Relaxed structures: Fm-3m Ag(111) on P-31m SrSb2O6(10-11)

16 cells of Ag(111) on 3 of SrSb2O6(10-11), with [2-31] along [2-1-1-3]; the film is strained by −1.0% and −2.4% in the plane and +1.5% along its normal. The learned potential PET-MAD placed the film on the substrate, for up to three pairs of terminations. DFT then relaxed up to 6 Å on each side of the interface, with the rest of the substrate held and the rest of the film rigid, and the same atoms of each slab alone.

The interface (Ag80O108Sb36Sr18), relaxed in r2SCAN+rVV10:
242
Lattice="2.643 7.0393 0 -13.2152 7.0393 0 0 0 44.8" pbc="T T F"
O -0.504 0.345 6.817
O -1.557 3.114 6.779
O -8.433 7.385 6.817
O -3.147 7.385 6.817
O -9.486 10.154 6.779
O -4.2 10.154 6.779
Sb -0.042 2.027 7.472
O -4.301 3.767 7.508
O 0.985 3.767 7.508
Sb -7.971 9.067 7.472
Sb -2.685 9.067 7.472
O -6.944 10.806 7.508
Sr -10.426 6.207 7.835
Sr -5.14 6.207 7.835
Sr 0.146 6.207 7.835
O -11.494 8.469 8.204
O -6.207 8.469 8.204
O -0.921 8.469 8.204
Sb -2.625 3.19 8.43
Sb -10.554 10.229 8.43
Sb -5.268 10.229 8.43
O -7.272 5.043 8.87
O -1.986 5.043 8.87
O -9.915 12.082 8.87
O -1.018 2.214 9.163
O -8.947 9.253 9.163
O -3.661 9.253 9.163
O -9.586 6.155 10.188
O -4.3 6.155 10.188
O 0.986 6.155 10.188
O -3.327 3.378 10.298
O -11.256 10.417 10.298
O -5.97 10.417 10.298
Sb -7.928 5.191 10.757
Sb -2.642 5.191 10.757
Sb -10.571 12.23 10.757
O -12.228 6.897 11.072
O -6.942 6.897 11.072
O -1.656 6.897 11.072
Sr 0.02 2.183 11.402
Sr -7.909 9.222 11.402
Sr -2.623 9.222 11.402
O -6.282 4.482 11.643
O -0.996 4.482 11.643
O -8.925 11.521 11.643
Sb -10.572 6.186 11.931
Sb -5.286 6.186 11.931
Sb 0 6.186 11.931
O -9.922 8.02 12.37
O -4.636 8.02 12.37
O 0.651 8.02 12.37
O -8.925 5.215 12.499
O -3.639 5.215 12.499
O 1.647 5.215 12.499
O -12.219 9.142 13.681
O -6.933 9.142 13.681
O -1.647 9.142 13.681
O -11.223 6.337 13.81
O -5.937 6.337 13.81
O -0.651 6.337 13.81
Sb -10.572 8.171 14.249
Sb -5.286 8.171 14.249
Sb 0 8.171 14.249
O -1.647 2.835 14.537
O -9.576 9.874 14.537
O -4.29 9.874 14.537
Sr -7.929 5.147 14.829
Sr -2.643 5.147 14.829
Sr -10.572 12.187 14.829
O -8.925 7.459 15.121
O -3.639 7.459 15.121
O 1.647 7.459 15.121
Sb 0 2.124 15.409
Sb -7.929 9.163 15.409
Sb -2.643 9.163 15.409
O -4.636 3.957 15.848
O 0.651 3.957 15.848
O -7.279 10.997 15.848
O -11.568 8.192 15.977
O -6.282 8.192 15.977
O -0.996 8.192 15.977
O -6.933 5.08 17.158
O -1.647 5.08 17.158
O -9.576 12.119 17.158
O -0.651 2.275 17.288
O -8.58 9.314 17.288
O -3.294 9.314 17.288
Sb -5.286 4.109 17.727
Sb 0 4.109 17.727
Sb -7.929 11.148 17.727
O -9.576 5.812 18.014
O -4.29 5.812 18.014
O 0.996 5.812 18.014
Sr -10.572 8.124 18.306
Sr -5.286 8.124 18.306
Sr 0 8.124 18.306
O -3.639 3.397 18.599
O -11.568 10.437 18.599
O -6.282 10.437 18.599
Sb -7.929 5.101 18.886
Sb -2.643 5.101 18.886
Sb -10.572 12.14 18.886
O -12.565 6.934 19.325
O -7.279 6.934 19.325
O -1.993 6.934 19.325
O -6.282 4.13 19.455
O -0.996 4.13 19.455
O -8.925 11.169 19.455
O -1.647 1.017 20.636
O -9.576 8.057 20.636
O -4.29 8.057 20.636
O -8.58 5.252 20.765
O -3.294 5.252 20.765
O -11.223 12.291 20.765
Sb 0 0.046 21.204
Sb -7.929 7.086 21.204
Sb -2.643 7.086 21.204
O -12.23 8.796 21.507
O -6.945 8.794 21.508
O -1.659 8.796 21.502
Sr -5.245 4.085 21.865
Sr 0.037 4.089 21.867
Sr -7.891 11.123 21.867
O -11.581 6.386 22.099
O -6.293 6.382 22.09
O -1.007 6.39 22.096
Sb -10.574 8.097 22.361
Sb -5.29 8.09 22.361
Sb -0.003 8.1 22.358
O -1.976 2.88 22.798
O -9.897 9.907 22.818
O -4.615 9.911 22.804
O -8.947 7.073 22.906
O -3.658 7.076 22.908
O 1.625 7.081 22.906
O 1.1 3.987 24.235
O -5.884 8.202 24.249
O -0.604 8.228 24.243
O -6.829 11.035 24.25
O -4.185 4.021 24.255
O -11.171 8.202 24.251
Sb -2.527 3.002 24.721
Sb -10.473 10.02 24.739
Sb -5.165 10.025 24.725
O -6.826 4.714 25.023
O -1.536 4.717 24.968
O -9.479 11.725 25.038
Sr -7.971 6.932 25.111
Sr -2.621 6.951 25.095
Sr -10.563 13.992 25.092
O -0.87 2.274 25.526
O -8.819 9.27 25.534
O -3.49 9.304 25.502
Sb -5.169 4.063 26.005
Sb 0.103 4.093 25.981
Sb -7.822 11.064 26
O 0.835 5.89 26.345
O -3.45 2.957 26.484
O -9.797 5.833 26.451
O -4.326 5.808 26.515
O -6.116 9.942 26.456
O -11.434 9.979 26.49
Ag -2.239 2.102 28.366
Ag 1.407 6.515 28.415
Ag -4.238 7.352 28.364
Ag -9.808 8.299 28.401
Ag -8.972 13.142 28.422
Ag 0.577 1.662 28.455
Ag -3.184 4.771 28.479
Ag -6.06 5.156 28.527
Ag -8.8 5.678 28.498
Ag -1.399 6.951 28.55
Ag -7.02 7.844 28.547
Ag -2.458 9.542 28.549
Ag -5.203 10.014 28.521
Ag -10.781 10.945 28.527
Ag -0.45 4.289 28.633
Ag -8.054 10.487 28.661
Ag -3.508 3.131 30.849
Ag -12.937 7.089 30.789
Ag 0.134 7.544 30.844
Ag -0.715 2.671 30.886
Ag -6.326 3.571 30.895
Ag 1.111 4.897 30.893
Ag -1.707 5.327 30.907
Ag -4.504 5.77 30.867
Ag -7.319 6.208 30.865
Ag -10.127 6.668 30.857
Ag -2.702 7.958 30.863
Ag -5.481 8.403 30.86
Ag -8.32 8.848 30.907
Ag -11.115 9.291 30.85
Ag -6.48 11.059 30.903
Ag -9.311 11.518 30.91
Ag -1.015 1.075 33.253
Ag 0.802 3.275 33.253
Ag -2.006 3.715 33.253
Ag -4.815 4.154 33.253
Ag -7.623 4.594 33.253
Ag -0.189 5.914 33.253
Ag -2.998 6.354 33.253
Ag -5.806 6.794 33.253
Ag -8.614 7.234 33.253
Ag -11.422 7.674 33.253
Ag -1.181 8.554 33.253
Ag -3.989 8.994 33.253
Ag -6.797 9.434 33.253
Ag -9.605 9.874 33.253
Ag -7.788 12.074 33.253
Ag -10.596 12.514 33.253
Ag 0.521 1.666 35.636
Ag -2.287 2.106 35.636
Ag -0.47 4.306 35.636
Ag -3.279 4.745 35.636
Ag -6.087 5.185 35.636
Ag -8.895 5.625 35.636
Ag 1.347 6.505 35.636
Ag -1.461 6.945 35.636
Ag -4.27 7.385 35.636
Ag -7.078 7.825 35.636
Ag -9.886 8.265 35.636
Ag -2.453 9.585 35.636
Ag -5.261 10.025 35.636
Ag -8.069 10.465 35.636
Ag -10.877 10.905 35.636
Ag -9.06 13.105 35.636
Ag -0.749 2.689 38.032
Ag -3.558 3.129 38.032
Ag -6.366 3.569 38.032
Ag 1.068 4.889 38.032
Ag -1.741 5.329 38.032
Ag -4.549 5.769 38.032
Ag -7.357 6.209 38.032
Ag -10.165 6.649 38.032
Ag -12.973 7.088 38.032
Ag 0.077 7.528 38.032
Ag -2.732 7.968 38.032
Ag -5.54 8.408 38.032
Ag -8.348 8.848 38.032
Ag -11.156 9.288 38.032
Ag -6.531 11.048 38.032
Ag -9.339 11.488 38.032

The strained slab of Fm-3m Ag(111) alone (Ag80), relaxed in r2SCAN+rVV10:
80
Lattice="2.643 7.0393 0 -13.2152 7.0393 0 0 0 23.04" pbc="T T F"
Ag -2.157 2.144 6.742
Ag -0.338 4.346 6.742
Ag -3.149 4.785 6.74
Ag -5.956 5.226 6.739
Ag -8.765 5.664 6.74
Ag 1.478 6.545 6.74
Ag -1.332 6.984 6.739
Ag -4.139 7.425 6.741
Ag -6.948 7.864 6.739
Ag -9.757 8.304 6.742
Ag -12.564 8.745 6.739
Ag -2.322 9.625 6.739
Ag -5.13 10.064 6.741
Ag -7.937 10.504 6.742
Ag -10.747 10.944 6.741
Ag -8.931 13.143 6.739
Ag -0.629 2.73 9.143
Ag -3.437 3.17 9.141
Ag -6.245 3.61 9.143
Ag 1.188 4.93 9.143
Ag -1.62 5.369 9.143
Ag -4.429 5.81 9.141
Ag -7.237 6.249 9.143
Ag -10.046 6.688 9.141
Ag -12.853 7.129 9.143
Ag 0.196 7.569 9.142
Ag -2.612 8.01 9.142
Ag -5.42 8.449 9.141
Ag -8.229 8.888 9.142
Ag -11.037 9.329 9.141
Ag -6.41 11.088 9.143
Ag -9.218 11.528 9.143
Ag -0.926 1.117 11.522
Ag 0.891 3.316 11.522
Ag -1.917 3.756 11.522
Ag -4.725 4.196 11.522
Ag -7.533 4.636 11.522
Ag -0.1 5.956 11.522
Ag -2.908 6.396 11.522
Ag -5.716 6.836 11.522
Ag -8.525 7.276 11.522
Ag -11.333 7.716 11.522
Ag -1.091 8.596 11.522
Ag -3.899 9.036 11.522
Ag -6.708 9.476 11.522
Ag -9.516 9.916 11.522
Ag -7.699 12.116 11.522
Ag -10.507 12.556 11.522
Ag 0.61 1.708 13.905
Ag -2.198 2.148 13.905
Ag -0.381 4.347 13.905
Ag -3.189 4.787 13.905
Ag -5.997 5.227 13.905
Ag -8.806 5.667 13.905
Ag 1.436 6.547 13.905
Ag -1.372 6.987 13.905
Ag -4.18 7.427 13.905
Ag -6.988 7.867 13.905
Ag -9.797 8.307 13.905
Ag -2.363 9.627 13.905
Ag -5.171 10.067 13.905
Ag -7.98 10.507 13.905
Ag -10.788 10.947 13.905
Ag -8.971 13.146 13.905
Ag -0.66 2.731 16.301
Ag -3.468 3.171 16.301
Ag -6.276 3.611 16.301
Ag 1.157 4.931 16.301
Ag -1.651 5.371 16.301
Ag -4.459 5.811 16.301
Ag -7.268 6.25 16.301
Ag -10.076 6.691 16.301
Ag -12.884 7.13 16.301
Ag 0.166 7.57 16.301
Ag -2.642 8.01 16.301
Ag -5.45 8.45 16.301
Ag -8.259 8.89 16.301
Ag -11.067 9.33 16.301
Ag -6.442 11.09 16.301
Ag -9.25 11.53 16.301
